Relaxed structures: Ga3Ni on amorphous HfO2

The learned potential PET-MAD made the oxide and the electrode by melting and quenching. DFT then relaxed the atoms toward forces of 0.1 eV/Å.

A periodic stack of oxide and electrode (Ga53Hf42Ni18O84), relaxed in r2SCAN:
197
Lattice="10.5 0 0 0 10.5 0 0 0 26.8978" pbc="T T T"
O 9.329 2.219 0.077
Hf 4.419 4.897 0.079
Hf 5.867 9.787 0.311
O 1.719 1.333 0.769
O 7.447 8.359 0.831
Hf 7.416 6.212 0.961
O 0.625 6.895 1.13
O 3.875 3.456 1.535
O 1.058 3.814 1.515
O 6.028 4.865 1.481
O 9.507 10.453 1.524
O 3.632 6.028 1.651
O 5.053 8.638 1.784
O 2.28 9.02 1.778
Hf 0.296 8.815 1.908
O 6.459 0.298 2.062
O 9.025 5.626 2.218
Hf 2.418 2.388 2.383
Hf 0.489 5.405 2.56
Hf 3.537 7.827 2.796
O 6.985 6.827 2.902
Hf 7.208 8.825 2.912
Hf 4.729 4.664 3.041
O 9.265 8.088 3.141
Hf 9.533 1.086 3.292
O 3.411 0.888 3.372
Hf 5.399 0.927 3.63
O 0.842 2.083 3.629
O 1.672 6.746 3.6
O 5.734 2.964 3.668
O 0.419 9.934 3.654
O 2.967 3.866 3.955
O 8.473 2.602 4.082
O 4.631 6.408 4.107
O 8.229 10.312 4.107
Hf 8.549 6.324 4.238
O 5.654 9.482 4.231
O 10.104 4.825 4.354
O 2.875 8.813 4.61
Hf 1.876 0.249 4.924
O 7.665 8.088 5.117
O 7.012 5.277 5.187
Hf 9.566 9.238 5.346
O 10.26 0.977 5.46
Hf 6.867 3.14 5.461
Hf 10.044 3.068 5.54
O 10.172 7.271 5.466
O 6.18 1.143 5.576
Hf 1.729 7.39 5.56
O 2.808 1.683 5.924
Hf 2.982 3.647 5.953
Hf 5.192 6.111 6.061
Hf 6.53 9.564 6.067
O 5.007 3.997 6.154
O 3.127 5.94 6.162
O 1.034 9.34 6.236
O 8.462 3.249 6.627
O 1.083 3.835 6.617
O 5.378 8.05 6.761
O 8.374 9.782 6.915
Ga 1.663 9.207 8.302
Ga 1.33 4.384 8.619
Ga 2.059 6.753 8.67
Ga 4.871 8.351 8.693
Ga 8.523 10.254 8.802
Ga 3.575 0.189 8.962
Ga 5.311 5.711 9.162
Ga 6.147 10.418 9.732
Ga 0.362 0.289 9.821
Ga 2.011 2.301 9.935
Ga 8.549 2.032 10.056
Ga 4.269 3.632 10.124
Ga 10.089 4.028 10.359
Ni 3.582 7.428 10.375
Ga 9.592 8.591 10.443
Ga 7.399 5.004 10.622
Ni 4.152 1.342 10.968
Ga 2.568 5.446 11.169
Ga 6.362 2.409 11.264
Ga 1.543 8.189 11.406
Ga 9.691 6.28 11.467
Ni -0.001 1.932 11.575
Ga 4.034 9.456 11.558
Ga 5.379 6.659 11.754
Ga 7.45 8.641 11.997
Ni 6.144 0.039 12.115
Ni 0.073 10.017 12.235
Ga 2.031 0.947 12.404
Ga 8.513 0.938 12.687
Ga 0.745 3.765 12.847
Ni 7.568 6.364 12.775
Ga 4.22 2.827 13.031
Ni 1.19 6.152 12.967
Ni 3.371 7.443 12.989
Ga 6.67 4.233 13.353
Ni 4.112 0.525 13.469
Ni 6.352 1.862 13.644
Ga 3.309 4.995 13.859
Ga 1.294 8.476 13.97
Ga 5.071 8.915 13.992
Ni 5.406 6.323 14.12
Ga 9.29 9.177 14.058
Ni 0.408 1.732 14.191
Ga 9.663 6.295 14.215
Ni 7.082 10.206 14.594
Ga 7.232 7.748 14.821
Ni 1.14 4.804 15.043
Ga 2.359 0.457 15.062
Ga 9.593 3.633 15.186
Ni 7.665 5.357 15.246
Ga 3.412 7.216 15.373
Ga 9.025 1.115 15.516
Ga 4.997 1.002 15.625
Ga 6.915 2.82 15.724
Ni 0.366 9.88 15.793
Ga 2.072 2.924 16.035
Ga 5.596 5.229 16.239
Ni 3.351 4.965 16.383
Ni 9.75 5.594 16.608
Ga 0.077 7.757 16.826
Ga 6.187 9.542 16.873
Ga 8.695 9.618 16.993
Ga 2.367 9.108 17.083
Ga 7.915 6.923 17.246
Ga 4.602 3.086 17.406
Ga 1.345 5.402 17.456
Ga 8.344 3.954 17.572
Ga 2.701 1.162 17.839
Ga 3.357 6.922 18.003
Ga 5.716 7.693 18.519
Ga 6.832 5.189 19.176
O 6.232 0.731 19.724
Hf 4.881 2.075 20.047
O 9.022 9.639 20.101
O 0.723 4.277 20.449
O 6.391 8.151 20.392
O 3.571 3.688 20.633
O 5.704 5.653 20.731
O 8.228 5.742 20.672
Hf 1.824 2.675 20.796
Hf 7.204 9.939 20.81
Hf 0.214 9.697 21.048
O 3.479 1.14 21.177
O 0.471 1.188 21.206
O 2.195 9.101 21.394
O 5.969 3.09 21.532
Hf 9.891 5.142 21.569
O 0.018 7.579 21.712
Hf 6.968 6.841 21.873
Hf 4.599 4.686 22.063
O 7.912 0.766 22.251
O 9.29 3.29 22.26
O 5.616 10.086 22.448
Hf 1.937 7.358 22.501
Hf 3.671 10.121 22.52
O 2.869 5.586 22.557
O 7.744 8.645 22.693
Hf 7.438 2.611 22.758
O 1.645 2.771 22.82
O 10.305 9.997 22.968
O 8.584 6.223 23.22
Hf 10.434 1.613 23.319
O 0.507 5.465 23.29
O 5.579 6.273 23.291
O 3.66 8.185 23.25
O 4.081 3.556 23.721
Hf 9.556 8.074 23.712
Hf 2.074 4.342 24.146
Hf 7.107 10.264 24.052
O 6.137 1.658 24.193
O 1.13 7.947 24.181
O 3.178 0.449 24.303
O 7.675 3.888 24.309
O 8.662 1.459 24.483
O 0.043 3.293 24.659
Hf 9.382 5.094 24.829
Hf 4.657 7.365 24.863
O 8.691 9.358 25.008
Hf 4.345 2.063 25.091
O 5.802 9.047 25.195
O 0.665 0.914 25.34
O 3.219 5.864 25.419
O 9.731 6.977 25.472
O 2.686 3.11 25.788
O 0.858 5.06 25.931
Hf 7.537 2.763 25.967
O 3.042 8.386 26.007
Hf 1.278 7.1 26.113
O 5.551 3.235 26.27
O 5.72 6.368 26.34
Hf 2.337 10.283 26.267
Hf 9.426 0.186 26.362
O 7.273 0.585 26.354
Hf 0.741 2.894 26.588
O 8.283 4.723 26.561
O 4.251 0.51 26.669
O 0.51 9.194 26.7

A periodic stack of oxide and electrode (Ga53Hf42Ni18O84), relaxed in r2SCAN:
197
Lattice="10.5 0 0 0 10.5 0 0 0 26.4438" pbc="T T T"
O 0.572 0.43 0.057
O 6.494 8.328 0.191
Hf 5.199 2.624 0.324
Hf 7.443 10.108 0.448
O 9.126 7.528 0.479
O 4.413 0.719 0.608
O 6.98 1.523 0.83
O 0.845 5.177 1.034
Hf 2.298 6.931 1.041
O 3.647 8.534 1.12
O 3.593 2.925 1.594
O 9.11 9.935 1.659
O 2.119 0.392 1.856
O 9.325 2.684 1.891
O 6.762 6.32 1.899
Hf 5.349 7.828 1.903
Hf 0.108 0.876 2.001
O 3.955 6.105 1.986
O 5.894 3.592 2.054
O 1.143 7.894 2.292
O 6.45 9.521 2.288
Hf 9.702 7.973 2.486
Hf 3.847 1.058 2.615
Hf 10.471 4.299 2.678
Hf 7.393 2.414 2.78
O 9.209 5.939 2.76
Hf 3.991 4.349 2.976
O 0.799 2.402 3.288
O 2.001 4.738 3.449
O 5.827 1.165 3.558
O 0.215 10.168 3.73
Hf 7.339 6.023 3.857
O 8.352 0.98 4.015
O 7.945 3.977 4.02
O 5.668 7.611 4.031
O 8.213 8.082 3.951
O 3.431 10.108 3.978
O 3.487 2.41 4.204
Hf 6.977 9.925 4.245
O 5.294 4.85 4.457
O 0.228 7.511 4.526
O 2.856 7.371 4.834
Hf 1.724 9.153 4.819
O 0.028 4.53 4.857
Hf 1.575 2.896 5.051
Hf 1.452 5.954 5.323
Hf 9.844 0.504 5.44
O 1.751 0.966 5.62
O 8.312 6.079 5.665
Hf 4.564 7.948 5.734
O 5.563 9.849 5.688
Hf 3.898 0.658 5.772
O 8.347 9.7 5.881
O 9.958 2.414 6.031
O 2.665 4.435 5.996
Hf 8.655 4.051 6.081
Hf 9.371 7.871 6.065
O 0.306 9.393 6.27
Hf 4.888 4.343 6.378
O 3.165 9.363 6.417
O 6.781 3.736 6.544
O 4.903 6.333 6.765
O 4.24 2.304 6.878
O 0.512 6.645 6.92
Ga 3.941 2.431 8.924
Ga 0.756 6.419 8.918
Ga 8.54 7.685 8.892
Ga 9.152 4.777 8.955
Ga 3.01 4.87 9.255
Ga 7.402 10.147 9.349
Ga 6.742 5.807 9.354
Ga 9.18 2.193 9.496
Ga 6.334 1.916 9.741
Ga 4.647 9.716 10.108
Ga 4.148 7.004 10.171
Ga 1.189 3.368 10.305
Ni 6.36 7.956 10.341
Ga 2.142 8.702 10.346
Ga 10.272 10.431 10.271
Ga 2.298 0.865 10.397
Ni 10.409 8.051 10.447
Ni 7.494 3.867 10.604
Ga 5.065 3.917 11.201
Ni 8.748 6.289 11.191
Ga 8.322 8.789 11.402
Ga 9.516 4.119 11.849
Ni 6.408 10.226 11.85
Ni 0.031 1.901 11.866
Ga 2.806 5.109 11.934
Ga 4.687 1.484 12.012
Ga 7.991 1.748 12.019
Ga 6.537 5.911 12.018
Ga 0.555 6.507 12.185
Ni 2.846 7.432 12.512
Ga 5.152 8.211 12.638
Ni 3.461 9.989 12.588
Ga 2.007 1.288 13.238
Ni 9.614 8.196 13.201
Ga 1.345 9.071 13.368
Ga 9.732 0.263 13.491
Ni 4.683 5.557 13.453
Ga 8.529 6.14 13.713
Ga 0.491 3.254 13.936
Ga 7.474 9.033 14.013
Ga 6.526 0.93 14.07
Ga 5.691 3.498 14.238
Ni 1.749 5.432 14.153
Ni 4.229 1.525 14.337
Ga 3.147 3.593 14.255
Ga 8.304 2.92 14.768
Ga 3.309 7.075 14.858
Ga 3.636 9.841 14.938
Ga 5.974 7.067 14.987
Ga 0.203 7.012 15.056
Ni 9.783 4.754 15.227
Ni 7.151 5.024 15.295
Ni 10.218 9.293 15.341
Ni 8.103 0.312 15.809
Ga 10.388 0.933 16.177
Ga 4.259 2.355 16.722
Ga 8.369 8.637 16.788
Ga 1.618 9.39 16.832
Ga 6.038 0.07 16.883
Ga 2.643 4.369 16.956
Ga 0.203 3.581 17.102
Ga 6.346 3.581 17.096
Ni 3.684 0.09 17.199
Ga 4.278 8.203 17.212
Ga 7.033 6.438 17.299
Ga 1.989 6.778 17.317
Ga 9.85 6.28 17.383
Ga 8.454 1.984 17.544
Ni 8.484 4.367 17.464
Ga 1.897 1.647 17.571
O 8.997 1.398 19.377
Ga 5.781 5.989 19.407
O 1.626 1.702 19.636
O 6.755 9.526 19.763
O 5.306 1.673 20.03
Hf 8.411 4.31 19.964
Hf 3.444 0.917 20.064
Hf 7.287 0.861 20.334
O 4.916 4.623 20.505
O 4.704 7.162 20.498
O 2.051 5.099 20.738
O 7.401 5.923 20.658
O 0.42 9.97 20.748
O 7.25 3.003 20.838
O 10.117 3.657 20.783
Hf 10.493 1.419 20.852
O 3.68 9.726 20.915
Hf 5.473 8.953 21.109
O 9.861 6.716 21.314
Hf 5.335 3.023 21.648
Hf 3.596 5.866 21.604
O 8.706 0.778 21.881
O 3.543 1.942 21.909
Hf 0.473 5.128 21.898
Hf 0.265 8.489 21.945
O 6.215 0.193 22.056
O 1.902 7.254 22.259
Hf 7.963 6.643 22.528
O 0.841 1.745 22.735
O 6.291 8.003 22.728
O 4.006 4.187 22.837
O 8.996 8.429 22.944
O 9.039 4.9 22.991
O 6.506 5.165 23.345
O 6.457 2.453 23.448
O 1.504 4.458 23.491
O 4.086 6.707 23.543
Hf 7.483 0.672 23.558
Hf 2.569 2.631 23.624
O 0.741 9.268 23.814
Hf 7.889 3.823 24.247
O 8.867 2.069 24.325
Hf 2.293 7.564 24.288
O 0.286 6.641 24.378
Hf 0.169 1.04 24.635
Hf 4.85 4.995 24.558
O 2.401 0.913 24.746
O 7.857 7.173 24.691
Hf 5.604 8.236 24.671
O 3.73 8.947 24.867
O 6.384 10.142 24.933
Hf 9.687 8.249 24.986
O 3.988 3.232 25.212
O 8.906 10.174 25.173
O 0.804 2.888 25.262
Hf 0.593 4.844 25.447
O 2.532 5.954 25.61
O 6.453 4.138 25.79
O 8.991 4.83 25.76
O 5.467 6.471 25.776
O 1.474 8.35 26.098
Hf 7.519 6.184 26.441
Hf 2.622 10.179 26.361

A periodic stack of oxide and electrode (Ga53Hf42Ni18O84), relaxed in r2SCAN:
197
Lattice="10.5 0 0 0 10.5 0 0 0 26.7907" pbc="T T T"
O 6.474 1.05 0.025
O 1.182 0.794 0.231
Hf 8.494 7.171 0.224
Hf 2.898 10.214 0.172
Hf 1.26 4.52 0.496
O 7.855 3.224 0.657
Hf 6.151 9.719 0.954
O 10.011 6.275 1.207
O 4.858 2.99 1.345
O 10.382 3.281 1.308
O 7.416 5.805 1.263
O 2.087 6.322 1.342
Hf 10.291 1.034 1.618
O 4.64 6.316 1.603
O 4.206 0.344 1.715
O 7.598 8.276 1.746
O 10.019 9.393 1.707
Hf 6.662 2.063 1.805
O 2.23 9.293 1.92
O 7.555 0.235 2.133
O 2.583 3.963 2.061
Hf 8.806 4.478 2.075
Hf 0.826 7.845 2.14
O 5.284 8.703 2.539
O 1.54 1.374 2.663
Hf 6.322 6.871 2.696
Hf 3.59 2.333 2.943
O 8.247 2.728 3.108
Hf 3.339 5.614 3.117
Hf 3.595 9.41 3.431
Hf 8.51 9.416 3.41
O 5.579 1.73 3.534
O 10.057 5.027 3.613
O 2.501 7.494 3.571
O 9.866 0.554 3.699
O 7.354 5.238 3.654
O 10.167 7.815 3.878
O 4.399 3.97 4.123
O 7.562 7.818 4.246
O 3.454 0.746 4.311
O 5.036 6.461 4.288
Hf 1.252 0.927 4.603
O 2.069 2.868 4.667
O 7.542 0.178 4.819
O 1.757 9.481 4.83
Hf 8.512 1.969 4.947
O 2.16 5.405 4.878
Hf 8.831 6.293 4.88
O 4.887 9.254 5.193
Hf 6.325 4.469 5.314
Hf 5.412 0.862 5.393
Hf 0.405 4.169 5.367
Hf 1.531 7.475 5.48
O 8.766 4.135 5.599
O 10.398 2.107 5.661
O 6.723 2.545 5.741
O 10.47 6.198 6.035
Hf 3.337 3.799 6.093
Hf 5.149 7.468 6.14
O 7.14 6.179 6.242
O 4.211 2.092 6.429
O 3.233 7.391 6.516
O 4.863 5.029 6.562
O 1.563 3.99 7.09
Ga 6.577 9.794 7.745
Ga 0.874 9.124 7.854
Ga 9.025 10.189 8.191
Ga 7.147 6.184 8.28
Ga 0.732 4.573 8.727
Ga 3.441 7.831 8.917
Ga 6.941 1.584 8.976
Ga 8.05 3.894 9.035
Ni 5.768 7.995 8.952
Ga 10.061 1.77 9.06
Ga 0.655 6.967 9.092
Ga 8.568 7.87 9.49
Ga 1.893 10.312 9.797
Ga 4.944 10.302 9.846
Ga 2.932 5.505 10.1
Ga 4.652 3.094 10.223
Ni 7.343 9.793 10.243
Ga 5.57 5.694 10.37
Ni 9.957 3.657 10.45
Ga 2.031 3.112 10.592
Ga 9.603 10.013 11.021
Ni 3.43 1.158 11.083
Ni 0.578 1.372 11.172
Ni 6.157 1.588 11.294
Ga 5.925 8.153 11.428
Ga 8.977 5.622 11.454
Ga 8.521 2.07 11.553
Ga 0.482 7.538 11.622
Ni 1.05 5.228 11.738
Ni 8.409 8.07 12.015
Ga 3.547 9.515 12.129
Ni 1.125 9.707 12.239
Ga 6.626 3.795 12.312
Ni 6.811 6.108 12.5
Ga 7.338 10.358 12.644
Ga 3.165 5.945 12.748
Ga 0.293 3.259 12.764
Ga 1.94 1.184 13.25
Ga 4.71 1.511 13.174
Ni 9.855 0.996 13.299
Ni 4.51 7.777 13.351
Ga 9.833 9.047 13.728
Ni 7.107 1.902 13.766
Ga 2.121 8.185 13.823
Ga 6.78 8.261 14.037
Ga 0.623 5.768 14.062
Ga 8.617 6.349 14.178
Ga 2.754 4.059 14.409
Ga 5.292 5.812 14.459
Ga 9.086 2.972 14.625
Ni 7.183 4.388 14.575
Ni 3.246 1.881 15.075
Ga 8.82 0.419 15.424
Ga 5.352 2.941 15.376
Ni 5.064 8.245 15.804
Ni 8.655 8.454 15.798
Ga 4.249 10.433 15.779
Ga 1.081 1.112 15.906
Ga 2.714 8.34 16.349
Ga 0.347 9.184 16.429
Ga 1.715 5.617 16.506
Ga 6.738 9.796 16.519
Ni 5.938 4.877 16.724
Ga 9.905 6.641 16.727
Ga 0.049 3.516 16.835
Ga 7.025 6.983 16.767
Ga 7.245 2.01 16.874
Ga 4.175 6.338 16.897
Ga 8.219 4.46 16.961
Ga 2.643 2.989 17.127
Ga 4.546 4.038 18.349
O 4.415 4.405 20.237
O 1.086 6.729 20.333
O 4.021 7.984 20.432
O 1.236 3.05 20.641
O 0.872 10.244 20.639
O 6.599 6.316 20.76
O 9.365 4.758 20.906
O 6.529 2.855 21.135
Hf 0.839 4.915 21.143
O 9.097 8.403 21.124
Hf 4.521 6.248 21.241
Hf 0.597 8.369 21.272
Hf 0.547 1.435 21.542
O 6.359 9.93 21.468
Hf 7.582 4.611 21.601
O 3.631 1.053 21.738
O 9.092 1.48 21.739
Hf 7.34 8.004 21.758
Hf 4.17 9.45 21.762
Hf 4.589 3.138 21.923
Hf 7.167 1.184 22.227
O 2.844 5.312 22.169
O 2.306 8.92 22.55
O 5.487 4.885 22.678
O 5.243 7.692 22.684
O 7.949 6.232 22.969
O 0.495 4.771 23.139
O 0.221 7.466 23.129
O 5.497 1.865 23.224
O 1.44 1.711 23.352
O 7.737 3.725 23.539
O 7.487 8.745 23.674
O 4.588 9.912 23.758
Hf 3.47 1.151 23.862
O 3.571 3.313 23.878
O 7.745 0.848 24.169
Hf 2.293 4.97 24.166
Hf 9.745 6.049 24.199
O 10.442 10.158 24.158
Hf 6.554 5.209 24.418
Hf 1.432 8.559 24.448
O 2.808 6.93 24.561
Hf 5.674 8.485 24.596
O 2.301 10.333 24.93
Hf 8.729 9.773 25.01
O 9.68 2.969 25.121
Hf 0.521 1.56 25.205
O 5.381 6.625 25.335
Hf 7.827 2.423 25.51
O 6.014 3.654 25.538
O 0.697 5.516 25.541
O 8.185 5.788 25.538
O 9.731 7.914 25.467
O 3.938 1.302 25.896
O 1.86 3.084 25.906
O 3.277 4.996 26.175
O 7.18 8.811 26.159
Hf 4.218 3.187 26.264
O 9.226 0.788 26.381
O 1.968 8.344 26.469
O 4.576 8.887 26.472
Hf 3.536 6.956 26.631

A periodic stack of oxide and electrode (Ga53Hf42Ni18O84), relaxed in r2SCAN:
197
Lattice="10.5 0 0 0 10.5 0 0 0 26.6647" pbc="T T T"
O 9.696 0.401 0.045
Hf 5.825 4.481 0.04
O 9.219 8.395 0.116
O 4.956 0.48 0.21
Hf 3.326 7.16 0.219
Hf 3.434 2.093 0.338
O 1.469 1.535 0.691
Hf 7.528 7.247 0.692
O 9.105 2.955 0.95
O 9.275 6.074 1.009
O 7.389 10.244 1.123
O 1.609 6.501 1.175
O 3.375 8.911 1.383
O 5.598 2.928 1.464
O 4.11 5.822 1.574
Hf 7.448 1.828 1.653
O 6.907 5.425 1.725
O 5.823 7.851 1.73
O 0.894 9.591 1.747
Hf 5.262 9.87 1.823
O 3.088 3.514 1.864
Hf 9.396 9.621 1.987
Hf 9.1 4.553 2.245
O 3.579 0.99 2.299
O 8.293 7.988 2.561
O 0.498 3.97 2.729
Hf 2.237 5.281 2.674
O 8.901 0.817 2.901
O 6.068 0.998 3.052
O 7.791 3.21 3.068
Hf 5.471 6.099 3.061
Hf 2.382 10.059 3.093
Hf 4.436 2.739 3.281
O 4.509 9.553 3.768
O 1.26 0.97 4.037
O 5.703 4.302 4.124
O 3.608 6.364 4.056
O 9.928 9.173 4.08
O 8.69 5.412 4.185
O 2.803 3.899 4.319
O 1.021 5.981 4.269
Hf 0.976 2.88 4.391
Hf 8.011 7.929 4.5
O 6.084 7.3 4.596
O 2.277 8.871 4.849
O 9.537 2.643 4.934
O 7.5 9.759 4.928
Hf 9.076 0.632 4.962
O 4.328 1.781 5.001
Hf 7.54 3.633 5.021
Hf 5.699 0.421 5.099
Hf 4.234 8.163 5.334
O 7.262 1.725 5.579
Hf 2.486 5.521 5.801
Hf 9.991 5.56 5.843
Hf 0.459 8.646 5.77
O 9.225 7.475 5.994
O 0.876 4.105 6.06
O 5.047 9.546 6.378
O 10.186 10.31 6.409
O 1.053 6.783 6.639
O 8.313 4.613 6.658
O 3.826 6.791 6.758
Ga 2.779 3.906 8.154
Ga 2.454 1.061 8.391
Ga 8.392 4.249 8.645
Ga 4.067 6.182 8.629
Ga 5.168 0.729 9.114
Ga 7.58 1.864 9.214
Ga 0 1.708 9.354
Ga 0.315 4.552 9.479
Ga 4.706 3.371 9.753
Ga 6.562 6.147 9.78
Ga 8.236 8.095 9.899
Ga 5.564 8.883 10.056
Ni 2.037 2.989 10.193
Ga 0.256 7.319 10.261
Ni 6.917 3.881 10.546
Ga 0.757 9.871 10.533
Ni 8.908 5.833 10.579
Ga 2.342 5.86 10.587
Ga 8.532 10.487 10.594
Ni 4.471 7.014 10.847
Ga 3.196 0.871 10.905
Ga 9.09 3.388 11.428
Ga 6.033 1.721 11.579
Ga 2.959 8.579 11.701
Ni 0.784 4.529 11.99
Ga 0.87 2.04 12.091
Ga 5.397 5.071 12.054
Ga 3.19 3.54 12.162
Ga 7.482 6.963 12.437
Ni 9.918 0.212 12.558
Ni 1.999 10.466 12.83
Ni 3.249 5.752 12.883
Ga 9.342 5.427 13.193
Ga 7.232 3.776 13.349
Ga 4.843 7.516 13.362
Ga 1.075 6.44 13.537
Ga 8.155 1.239 13.626
Ga 3.709 1.363 13.597
Ga 8.456 9.138 13.634
Ni 9.748 3.042 13.752
Ga 0.478 8.937 13.764
Ni 5.976 1.761 13.933
Ni 2.666 8.044 14.13
Ga 1.518 3.885 14.342
Ni 5.776 5.487 14.524
Ga 0.528 1.09 14.642
Ni 3.924 3.598 14.554
Ni 6.785 7.875 14.565
Ga 5.639 9.93 14.576
Ni 9.767 7.332 15.162
Ga 3.477 5.87 15.295
Ga 2.792 10.082 15.33
Ga 7.854 5.911 15.623
Ga 5.919 3.431 15.847
Ni 4.669 1.247 15.907
Ga 8.492 3.308 15.949
Ni 0.291 2.931 16.227
Ga 10.413 5.247 16.197
Ga 2.706 2.481 16.319
Ga 1.541 7.42 16.268
Ga 6.943 0.975 16.468
Ga 5.513 7.14 16.479
Ga 10.162 9.312 16.591
Ga 7.732 8.707 16.671
Ni 1.097 0.624 17.035
Ga 9.331 1.266 17.367
Ga 3.692 0.43 17.866
Ga 3.559 7.07 18.104
Ga 1.957 5.006 18.197
Ga 1.939 9.172 18.215
Ga 1.461 2.532 18.541
O 9.031 1.253 19.254
O 0.643 9.043 19.824
O 0.892 5.669 19.865
Hf 0.208 0.542 20.279
O 7.673 3.59 20.624
Hf 7.548 1.612 20.694
O 5.538 1.712 20.702
O 5.847 5.776 20.729
Hf 0.14 7.296 20.735
O 4.182 8.348 20.929
O 6.648 9.93 20.945
Hf 4.101 6.382 21.015
O 8.681 7.513 21.017
O 3.095 4.461 21.063
Hf 0.977 4.13 21.339
O 9.036 0.033 21.383
O 3.183 0.938 21.395
O 10.438 2.4 21.6
Hf 7.652 5.337 21.56
Hf 4.761 10.083 21.642
Hf 4.149 2.782 21.671
O 9.764 5.266 21.803
Hf 7.744 8.886 22.217
O 0.84 0.141 22.261
O 1.333 7.464 22.255
O 7.707 1.724 22.721
O 7.063 6.982 22.924
Hf 9.697 1.093 23.129
O 2.656 2.777 23.115
O 5.064 3.83 23.128
O 3.966 6.531 23.138
O 7.727 4.399 23.343
O 1.199 4.687 23.288
O 5.882 9.143 23.324
O 3.317 9.514 23.303
Hf 2.369 0.82 23.375
O 4.822 1.15 23.403
Hf 2.448 7.742 23.831
O 8.808 9.762 23.829
Hf 9.707 4.811 23.922
Hf 6.519 2.693 24.077
O 9.577 2.733 24.428
Hf 5.783 7.1 24.448
Hf 3.104 4.385 24.462
O 9.744 6.704 24.486
O 0.658 0.86 24.685
Hf 4.954 10.237 24.913
O 6.8 0.807 25.106
O 2.163 6.186 25.258
O 4.171 8.252 25.322
O 2.994 0.491 25.447
O 4.554 3.16 25.611
O 4.529 5.698 25.6
O 1.428 8.427 25.63
Hf 8.133 9.961 25.7
O 2.091 3.303 25.788
O 6.94 6.069 25.826
O 6.679 8.564 25.767
O 7.135 3.353 25.861
O 10.426 4.669 25.894
Hf 0.101 2.677 26.183
Hf 0.144 6.691 26.224
Hf 1.203 10.29 26.398
